Relaxed structures: I-42d CuGaSe2(101) on Fm-3m PbS(110)

3 cells of CuGaSe2(101) on 4 of PbS(110), with [13-1] along [1-1-1]; the film is strained by +0.2% and −3.9% in the plane and +1.6% along its normal. The learned potential PET-MAD placed the film on the substrate, for up to three pairs of terminations. DFT then relaxed up to 6 Å on each side of the interface, with the rest of the substrate held and the rest of the film rigid, and the same atoms of each slab alone.

The interface (30 Cu, 30 Ga, 44 Pb, 44 S and 60 Se atoms), relaxed in r2SCAN+rVV10:
208
Lattice="8.4066 5.9444 0 -8.4066 5.9444 0 0 0 60.48" pbc="T T F"
Pb 0.002 0.223 6.637
Pb -4.202 6.167 6.637
Pb 0.002 6.167 6.637
Pb 4.205 6.167 6.637
S -0.003 2.885 6.712
S -4.206 8.829 6.712
S -0.003 8.829 6.712
S 4.201 8.829 6.712
S -6.305 5.978 8.486
S -2.101 5.978 8.486
S 2.102 5.978 8.486
S 6.305 5.978 8.486
Pb -2.104 3.016 8.554
Pb 2.099 3.016 8.554
Pb -2.104 8.96 8.554
Pb 2.099 8.96 8.554
Pb -0.002 0.081 10.857
S 0.002 2.871 10.885
Pb -4.205 6.025 10.857
Pb -0.002 6.025 10.857
Pb 4.202 6.025 10.857
S -4.201 8.815 10.885
S 0.002 8.815 10.885
S 4.206 8.815 10.885
Pb -2.102 2.972 12.88
Pb 2.102 2.972 12.88
S -6.305 5.944 12.88
S -2.102 5.944 12.88
S 2.102 5.944 12.88
S 6.305 5.944 12.88
Pb -2.102 8.917 12.88
Pb 2.102 8.917 12.88
Pb 0 0 14.981
S -4.203 2.972 14.981
S 0 2.972 14.981
S 4.203 2.972 14.981
Pb -4.203 5.944 14.981
Pb 0 5.944 14.981
Pb 4.203 5.944 14.981
S 0 8.917 14.981
Pb -2.102 2.972 17.083
Pb 2.102 2.972 17.083
S -6.305 5.944 17.083
S -2.102 5.944 17.083
S 2.102 5.944 17.083
S 6.305 5.944 17.083
Pb -2.102 8.917 17.083
Pb 2.102 8.917 17.083
Pb 0 0 19.185
S -4.203 2.972 19.185
S 0 2.972 19.185
S 4.203 2.972 19.185
Pb -4.203 5.944 19.185
Pb 0 5.944 19.185
Pb 4.203 5.944 19.185
S 0 8.917 19.185
Pb -2.102 2.972 21.286
Pb 2.102 2.972 21.286
S -6.305 5.944 21.286
S -2.102 5.944 21.286
S 2.102 5.944 21.286
S 6.305 5.944 21.286
Pb -2.102 8.917 21.286
Pb 2.102 8.917 21.286
S 0.188 2.957 23.347
S -0.107 8.942 23.308
S 4.125 8.873 23.307
Pb -4.198 5.955 23.385
Pb 0.007 5.967 23.385
Pb 4.145 5.967 23.397
Pb 0.021 11.859 23.376
S -4.19 8.922 23.706
S -2.066 5.796 25.204
Pb -2.181 2.92 25.35
S 6.31 5.802 25.648
S -6.213 5.964 25.596
Pb -2.155 8.945 25.554
Pb 2.111 8.934 25.629
Pb 1.952 3.05 25.702
S 1.961 5.944 25.671
S 4.276 8.858 27.201
Pb -4.03 5.863 27.336
Pb 4.114 6.136 27.644
Pb 0.021 0.039 27.695
S -0.578 2.787 27.675
Pb -0.228 6.345 27.747
S -4.198 8.777 27.774
S 0.765 8.836 28.22
Se 1.369 4.812 29.478
Se 6.341 5.15 29.619
Se -5.166 5.17 29.836
Ga -0.337 3.157 29.931
Ga -3.323 9.048 29.876
Ga 2.071 9.045 30.084
Se -1.889 7.181 30.476
Se 3.71 7.371 30.612
Se 0.902 1.274 30.68
Ga -3.346 5.46 31.334
Ga 2.443 5.539 31.471
Ga -0.571 11.452 31.467
Se -1.851 3.65 31.795
Se 3.768 3.57 31.915
Se 0.753 9.536 32.052
Cu -0.673 7.686 32.486
Cu 5.051 7.879 32.543
Cu 2.251 1.845 32.584
Se -4.724 5.984 33.247
Se 0.868 5.976 33.221
Se 6.391 6.035 33.291
Cu 5.054 4.138 33.843
Cu -0.602 4.153 33.79
Cu 2.224 10.124 33.823
Se 0.89 2.4 34.46
Se -1.896 8.309 34.46
Se 3.694 8.355 34.462
Ga -0.532 0.57 35.105
Ga -3.334 6.514 35.105
Ga 2.27 6.514 35.105
Se -1.885 4.716 35.746
Se 3.72 4.716 35.746
Se 0.918 10.661 35.746
Ga -3.334 2.922 36.392
Ga 2.27 2.922 36.392
Ga -0.532 8.866 36.392
Se -4.698 7.061 37.028
Se 0.906 7.061 37.028
Se 6.511 7.061 37.028
Cu -6.172 5.292 37.648
Cu -0.568 5.292 37.648
Cu 5.037 5.292 37.648
Se -4.72 3.506 38.283
Se 0.885 3.506 38.283
Se -1.918 9.45 38.283
Cu -0.56 1.717 38.916
Cu -3.362 7.661 38.916
Cu 2.242 7.661 38.916
Se -7.501 5.888 39.54
Se -1.897 5.888 39.54
Se 3.708 5.888 39.54
Ga -3.334 4.085 40.176
Ga 2.27 4.085 40.176
Ga -0.532 10.029 40.176
Se -1.885 2.287 40.816
Se -4.687 8.232 40.816
Se 0.918 8.232 40.816
Ga -6.136 6.438 41.462
Ga -0.532 6.438 41.462
Ga 5.073 6.438 41.462
Se -4.698 4.632 42.098
Se 0.906 4.632 42.098
Se 6.511 4.632 42.098
Cu -0.568 2.863 42.718
Cu -3.37 8.808 42.718
Cu 2.234 8.808 42.718
Se 0.885 1.077 43.353
Se -1.918 7.021 43.353
Se 3.687 7.021 43.353
Cu -3.362 5.232 43.986
Cu 2.242 5.232 43.986
Cu -0.56 11.177 43.986
Se -1.897 3.459 44.611
Se 3.708 3.459 44.611
Se 0.906 9.403 44.611
Ga 2.27 1.656 45.246
Ga -0.532 7.601 45.246
Ga 5.073 7.601 45.246
Se -4.687 5.803 45.887
Se 0.918 5.803 45.887
Se 6.522 5.803 45.887
Ga -0.532 4.009 46.533
Ga 5.073 4.009 46.533
Ga 2.27 9.953 46.533
Se 0.906 2.203 47.169
Se -1.896 8.148 47.169
Se 3.708 8.148 47.169
Cu -0.568 0.434 47.788
Cu -3.37 6.379 47.788
Cu 2.234 6.379 47.788
Se -1.918 4.592 48.424
Se 3.687 4.592 48.424
Se 0.885 10.537 48.424
Cu -3.349 2.787 49.047
Cu 2.256 2.787 49.047
Cu -0.547 8.731 49.047
Se -4.694 6.953 49.687
Se 0.91 6.953 49.687
Se 6.514 6.953 49.687
Ga -6.116 5.14 50.309
Ga -0.511 5.14 50.309
Ga 5.093 5.14 50.309
Se 0.89 3.28 50.937
Se -1.912 9.225 50.937
Se 3.692 9.225 50.937
Ga -0.613 1.53 51.701
Ga -3.415 7.474 51.701
Ga 2.189 7.474 51.701
Se -7.608 5.545 52.168
Se -2.003 5.545 52.168
Se 3.601 5.545 52.168
Cu -3.002 3.359 52.532
Cu 2.603 3.359 52.532
Cu -0.199 9.303 52.532
Cu -6.016 6.81 53.131
Cu -0.411 6.81 53.131
Cu 5.193 6.81 53.131
Se -1.503 2.121 53.83
Se -4.305 8.065 53.83
Se 1.3 8.065 53.83

The strained slab of I-42d CuGaSe2(101) alone (30 Cu, 30 Ga and 60 Se atoms), relaxed in r2SCAN+rVV10:
120
Lattice="8.4066 5.9444 0 -8.4066 5.9444 0 0 0 38.4" pbc="T T F"
Se -4.754 4.977 7
Se 0.851 4.976 7.002
Se 6.455 4.976 7.002
Se 0.984 1.255 8.058
Se -1.819 7.199 8.058
Se 3.785 7.2 8.059
Ga -0.168 3.283 8.192
Ga -2.97 9.227 8.191
Ga 2.635 9.229 8.192
Ga -3.341 5.529 8.82
Ga 2.264 5.529 8.82
Ga -0.539 11.474 8.82
Se -2.021 3.619 9.596
Se 3.583 3.619 9.596
Se 0.781 9.564 9.596
Cu 2.133 1.763 10.082
Cu -0.669 7.708 10.082
Cu 4.935 7.708 10.082
Se -4.722 6.003 10.764
Se 0.882 6.003 10.764
Se 6.486 6.003 10.764
Cu -0.546 4.191 11.373
Cu 5.058 4.191 11.373
Cu 2.256 10.135 11.373
Se 0.887 2.39 12.028
Se -1.915 8.335 12.028
Se 3.689 8.335 12.028
Ga -0.533 0.564 12.662
Ga -3.336 6.509 12.662
Ga 2.269 6.508 12.662
Se -1.886 4.711 13.302
Se 3.718 4.711 13.302
Se 0.916 10.655 13.302
Ga -3.336 2.917 13.949
Ga 2.269 2.917 13.949
Ga -0.534 8.861 13.949
Se -4.7 7.056 14.585
Se 0.904 7.056 14.585
Se 6.509 7.056 14.585
Cu -6.174 5.287 15.204
Cu -0.569 5.287 15.204
Cu 5.035 5.287 15.204
Se -4.722 3.5 15.84
Se 0.883 3.5 15.84
Se -1.919 9.445 15.84
Cu -0.562 1.711 16.472
Cu -3.364 7.656 16.472
Cu 2.24 7.656 16.472
Se -7.503 5.882 17.097
Se -1.898 5.882 17.097
Se 3.706 5.882 17.097
Ga -3.336 4.08 17.732
Ga 2.269 4.08 17.732
Ga -0.533 10.024 17.732
Se -1.886 2.282 18.373
Se -4.689 8.226 18.373
Se 0.916 8.226 18.373
Ga -6.138 6.432 19.019
Ga -0.533 6.432 19.019
Ga 5.071 6.432 19.019
Se -4.7 4.627 19.655
Se 0.904 4.627 19.655
Se 6.509 4.627 19.655
Cu -0.569 2.858 20.274
Cu -3.372 8.802 20.274
Cu 2.233 8.802 20.274
Se 0.883 1.071 20.91
Se -1.919 7.016 20.91
Se 3.685 7.016 20.91
Cu -3.364 5.227 21.542
Cu 2.24 5.227 21.542
Cu -0.562 11.171 21.542
Se -1.898 3.453 22.167
Se 3.706 3.453 22.167
Se 0.904 9.398 22.167
Ga 2.269 1.651 22.802
Ga -0.534 7.595 22.802
Ga 5.071 7.595 22.802
Se -4.689 5.797 23.443
Se 0.916 5.797 23.443
Se 6.52 5.797 23.443
Ga -0.534 4.003 24.089
Ga 5.071 4.003 24.089
Ga 2.269 9.948 24.089
Se 0.904 2.198 24.725
Se -1.898 8.142 24.725
Se 3.707 8.142 24.725
Cu -0.57 0.429 25.345
Cu -3.372 6.373 25.345
Cu 2.233 6.373 25.345
Se -1.919 4.587 25.98
Se 3.685 4.587 25.98
Se 0.883 10.531 25.98
Cu -3.35 2.781 26.603
Cu 2.254 2.781 26.603
Cu -0.548 8.726 26.603
Se -4.696 6.948 27.244
Se 0.908 6.948 27.244
Se 6.513 6.948 27.244
Ga -6.118 5.135 27.865
Ga -0.513 5.135 27.865
Ga 5.091 5.135 27.865
Se 0.888 3.275 28.494
Se -1.914 9.219 28.494
Se 3.691 9.219 28.494
Ga -0.615 1.525 29.257
Ga -3.417 7.469 29.257
Ga 2.188 7.469 29.257
Se -7.61 5.54 29.724
Se -2.005 5.54 29.724
Se 3.599 5.54 29.724
Cu -3.003 3.353 30.088
Cu 2.601 3.353 30.088
Cu -0.201 9.298 30.088
Cu -6.017 6.805 30.688
Cu -0.413 6.805 30.688
Cu 5.191 6.805 30.688
Se -1.504 2.115 31.387
Se -4.306 8.06 31.387
Se 1.298 8.06 31.387

The interface (30 Cu, 30 Ga, 44 Pb, 44 S and 60 Se atoms), relaxed in r2SCAN+rVV10:
208
Lattice="8.4066 5.9444 0 -8.4066 5.9444 0 0 0 60.48" pbc="T T F"
Pb 0.002 0.223 6.535
Pb -4.202 6.167 6.535
Pb 0.002 6.167 6.535
Pb 4.205 6.167 6.535
S -0.003 2.885 6.61
S -4.206 8.829 6.61
S -0.003 8.829 6.61
S 4.201 8.829 6.61
S -6.305 5.978 8.385
S -2.101 5.978 8.385
S 2.102 5.978 8.385
S 6.305 5.978 8.385
Pb -2.104 3.016 8.453
Pb 2.099 3.016 8.453
Pb -2.104 8.96 8.453
Pb 2.099 8.96 8.453
Pb -0.002 0.081 10.755
S 0.002 2.871 10.783
Pb -4.205 6.025 10.755
Pb -0.002 6.025 10.755
Pb 4.202 6.025 10.755
S -4.201 8.815 10.783
S 0.002 8.815 10.783
S 4.206 8.815 10.783
Pb -2.102 2.972 12.778
Pb 2.102 2.972 12.778
S -6.305 5.944 12.778
S -2.102 5.944 12.778
S 2.102 5.944 12.778
S 6.305 5.944 12.778
Pb -2.102 8.917 12.778
Pb 2.102 8.917 12.778
Pb 0 0 14.88
S -4.203 2.972 14.88
S 0 2.972 14.88
S 4.203 2.972 14.88
Pb -4.203 5.944 14.88
Pb 0 5.944 14.88
Pb 4.203 5.944 14.88
S 0 8.917 14.88
Pb -2.102 2.972 16.982
Pb 2.102 2.972 16.982
S -6.305 5.944 16.982
S -2.102 5.944 16.982
S 2.102 5.944 16.982
S 6.305 5.944 16.982
Pb -2.102 8.917 16.982
Pb 2.102 8.917 16.982
Pb 0 0 19.083
S -4.203 2.972 19.083
S 0 2.972 19.083
S 4.203 2.972 19.083
Pb -4.203 5.944 19.083
Pb 0 5.944 19.083
Pb 4.203 5.944 19.083
S 0 8.917 19.083
Pb -2.102 2.972 21.185
Pb 2.102 2.972 21.185
S -6.305 5.944 21.185
S -2.102 5.944 21.185
S 2.102 5.944 21.185
S 6.305 5.944 21.185
Pb -2.102 8.917 21.185
Pb 2.102 8.917 21.185
S -4.188 3.015 23.174
Pb -4.217 5.924 23.213
Pb 4.197 5.931 23.241
S -0.008 8.972 23.203
Pb -0.028 11.865 23.206
S -0.019 3.063 23.288
Pb 0.018 5.928 23.26
S -4.169 8.921 23.305
S 6.367 5.97 25.221
S 2.112 5.974 25.427
Pb -2.133 8.868 25.437
Pb 2.106 8.898 25.399
Pb -2.175 3.026 25.493
Pb 2.017 2.988 25.505
S -6.336 5.984 25.502
S -2.158 5.987 25.687
Pb 4.276 5.958 27.254
Pb -0.069 11.698 27.252
S -0.123 3.089 27.374
S 4.231 3.195 27.361
S -4.343 3.152 27.495
S 0.232 8.918 27.5
Pb -4.371 5.855 27.552
Pb -0.022 5.957 27.577
Cu 2.128 8.496 28.714
Cu -3.502 8.359 29.28
Cu -0.405 2.392 29.439
Se -1.988 6.661 29.802
Se -7.331 6.553 29.889
Se 3.27 6.663 29.905
Cu -3.179 5.016 30.925
Cu -0.295 10.992 31.037
Se -2.031 2.974 31.051
Cu 2.313 4.926 31.064
Se 0.834 8.954 31.099
Se 3.6 3.013 31.195
Ga 4.775 7.183 31.682
Ga -0.719 7.241 31.754
Ga -6.24 7.153 31.886
Se 6.292 5.423 32.4
Se -4.825 5.323 32.524
Se 0.613 5.367 32.52
Ga -0.746 3.477 33.059
Ga 4.949 3.567 33.105
Ga 2.098 9.444 33.081
Se -2.043 7.702 33.727
Se 3.559 7.665 33.73
Se 0.736 1.727 33.75
Cu 2.087 5.885 34.332
Cu 7.675 5.871 34.315
Cu -3.468 5.909 34.382
Se -2.082 4.08 34.978
Se 3.523 4.08 34.978
Se 0.721 10.025 34.978
Cu 2.078 2.291 35.61
Cu -0.724 8.236 35.61
Cu 4.88 8.236 35.61
Se -4.863 6.462 36.235
Se 0.741 6.462 36.235
Se 6.346 6.462 36.235
Ga -6.3 4.66 36.87
Ga -0.696 4.66 36.87
Ga 4.908 4.66 36.87
Se 0.754 2.862 37.511
Se -2.049 8.806 37.511
Se 3.556 8.806 37.511
Ga -0.696 1.068 38.157
Ga -3.498 7.012 38.157
Ga 2.106 7.012 38.157
Se -2.06 5.207 38.793
Se 3.544 5.207 38.793
Se 0.742 11.151 38.793
Cu -3.534 3.438 39.413
Cu 2.07 3.438 39.413
Cu -0.732 9.382 39.413
Se -2.082 1.651 40.048
Se -4.884 7.596 40.048
Se 0.72 7.596 40.048
Cu -6.328 5.807 40.681
Cu -0.724 5.807 40.681
Cu 4.88 5.807 40.681
Se -4.863 4.033 41.306
Se 0.741 4.033 41.306
Se -2.061 9.978 41.306
Ga -0.696 2.231 41.941
Ga -3.498 8.175 41.941
Ga 2.106 8.175 41.941
Se -7.653 6.377 42.581
Se -2.049 6.377 42.581
Se 3.556 6.377 42.581
Ga -3.498 4.583 43.227
Ga 2.106 4.583 43.227
Ga -0.696 10.528 43.227
Se -2.06 2.778 43.863
Se 3.544 2.778 43.863
Se 0.742 8.722 43.863
Cu -6.336 6.953 44.483
Cu -0.732 6.953 44.483
Cu 4.872 6.953 44.483
Se -4.884 5.167 45.118
Se 0.721 5.167 45.118
Se 6.325 5.167 45.118
Cu -0.724 3.378 45.751
Cu -3.526 9.322 45.751
Cu 2.078 9.322 45.751
Se 0.741 1.604 46.376
Se -2.061 7.549 46.376
Se 3.544 7.549 46.376
Ga -3.498 5.746 47.011
Ga 2.106 5.746 47.011
Ga 7.711 5.746 47.011
Se -2.049 3.948 47.652
Se 3.556 3.948 47.652
Se 0.753 9.893 47.652
Ga 2.106 2.154 48.298
Ga -0.696 8.099 48.298
Ga 4.909 8.099 48.298
Se -4.876 6.277 48.926
Se 0.729 6.277 48.926
Se 6.333 6.277 48.926
Cu -6.302 4.47 49.575
Cu -0.698 4.47 49.575
Cu 4.907 4.47 49.575
Se 0.725 2.655 50.193
Se -2.078 8.599 50.193
Se 3.527 8.599 50.193
Cu -0.846 0.953 50.885
Cu -3.648 6.897 50.885
Cu 1.956 6.897 50.885
Se -2.176 5.044 51.36
Se 3.428 5.044 51.36
Se 0.626 10.988 51.36
Ga -3.488 3.136 52.136
Ga 2.117 3.136 52.136
Ga -0.685 9.08 52.136
Ga -5.922 5.382 52.767
Ga -0.317 5.382 52.767
Ga 5.287 5.382 52.767
Se -1.972 1.469 52.923
Se -4.775 7.413 52.923
Se 0.83 7.413 52.923
Se -4.92 3.674 53.948
Se 0.685 3.674 53.948
Se -2.117 9.618 53.948

The strained slab of I-42d CuGaSe2(101) alone (30 Cu, 30 Ga and 60 Se atoms), relaxed in r2SCAN+rVV10:
120
Lattice="8.4066 5.9444 0 -8.4066 5.9444 0 0 0 38.4" pbc="T T F"
Se -7.258 6.527 7.014
Se -1.654 6.527 7.014
Se 3.951 6.527 7.014
Cu -0.558 1.855 7.671
Cu -3.36 7.799 7.671
Cu 2.244 7.799 7.671
Cu -3.156 5.292 8.309
Cu 2.448 5.292 8.309
Cu -0.354 11.237 8.309
Se -2.148 3.107 8.663
Se 3.457 3.107 8.663
Se 0.655 9.051 8.663
Ga -6.382 7.136 9.148
Ga -0.778 7.136 9.147
Ga 4.826 7.136 9.148
Se -4.862 5.391 9.898
Se 0.742 5.391 9.898
Se 6.347 5.391 9.898
Ga -0.659 3.528 10.534
Ga 4.945 3.528 10.534
Ga 2.143 9.473 10.534
Se 0.76 1.713 11.165
Se -2.042 7.658 11.165
Se 3.562 7.658 11.165
Cu -3.498 5.879 11.793
Cu 2.106 5.878 11.793
Cu 7.71 5.879 11.793
Se -2.064 4.076 12.418
Se 3.54 4.076 12.418
Se 0.738 10.02 12.418
Cu 2.096 2.287 13.05
Cu -0.706 8.231 13.05
Cu 4.898 8.231 13.05
Se -4.845 6.458 13.675
Se 0.759 6.458 13.675
Se 6.363 6.458 13.675
Ga -6.283 4.655 14.31
Ga -0.678 4.655 14.31
Ga 4.926 4.655 14.31
Se 0.771 2.857 14.951
Se -2.031 8.802 14.951
Se 3.573 8.802 14.951
Ga -0.678 1.063 15.597
Ga -3.48 7.008 15.597
Ga 2.124 7.008 15.597
Se -2.042 5.203 16.233
Se 3.562 5.202 16.233
Se 0.76 11.147 16.233
Cu -3.516 3.433 16.852
Cu 2.088 3.433 16.852
Cu -0.714 9.378 16.852
Se -2.064 1.647 17.488
Se -4.866 7.591 17.488
Se 0.738 7.591 17.488
Cu -6.311 5.802 18.12
Cu -0.706 5.802 18.12
Cu 4.898 5.802 18.12
Se -4.845 4.029 18.745
Se 0.759 4.029 18.745
Se -2.043 9.973 18.745
Ga -0.678 2.226 19.38
Ga -3.48 8.171 19.38
Ga 2.124 8.171 19.38
Se -7.635 6.373 20.021
Se -2.031 6.373 20.021
Se 3.573 6.373 20.021
Ga -3.48 4.579 20.667
Ga 2.124 4.579 20.667
Ga -0.678 10.523 20.667
Se -2.042 2.774 21.303
Se 3.562 2.774 21.303
Se 0.76 8.718 21.303
Cu -6.319 6.949 21.922
Cu -0.714 6.949 21.922
Cu 4.89 6.949 21.922
Se -4.866 5.162 22.558
Se 0.738 5.162 22.558
Se 6.343 5.162 22.558
Cu -0.706 3.373 23.191
Cu -3.509 9.318 23.191
Cu 2.096 9.318 23.191
Se 0.759 1.6 23.815
Se -2.043 7.544 23.815
Se 3.561 7.544 23.815
Ga -3.48 5.742 24.451
Ga 2.124 5.742 24.451
Ga 7.728 5.742 24.451
Se -2.031 3.944 25.091
Se 3.573 3.944 25.091
Se 0.771 9.889 25.091
Ga 2.124 2.15 25.737
Ga -0.678 8.094 25.737
Ga 4.926 8.094 25.737
Se -4.858 6.273 26.365
Se 0.747 6.273 26.365
Se 6.351 6.273 26.365
Cu -6.284 4.466 27.015
Cu -0.68 4.466 27.015
Cu 4.925 4.466 27.015
Se 0.742 2.65 27.633
Se -2.06 8.595 27.633
Se 3.544 8.595 27.633
Cu -0.829 0.948 28.325
Cu -3.631 6.893 28.325
Cu 1.974 6.893 28.325
Se -2.159 5.04 28.8
Se 3.446 5.04 28.8
Se 0.643 10.984 28.8
Ga -3.47 3.131 29.576
Ga 2.135 3.131 29.576
Ga -0.668 9.076 29.576
Ga -5.904 5.378 30.206
Ga -0.3 5.378 30.206
Ga 5.305 5.378 30.206
Se -1.955 1.465 30.363
Se -4.757 7.409 30.363
Se 0.848 7.409 30.363
Se -4.902 3.669 31.388
Se 0.702 3.669 31.388
Se -2.1 9.614 31.388
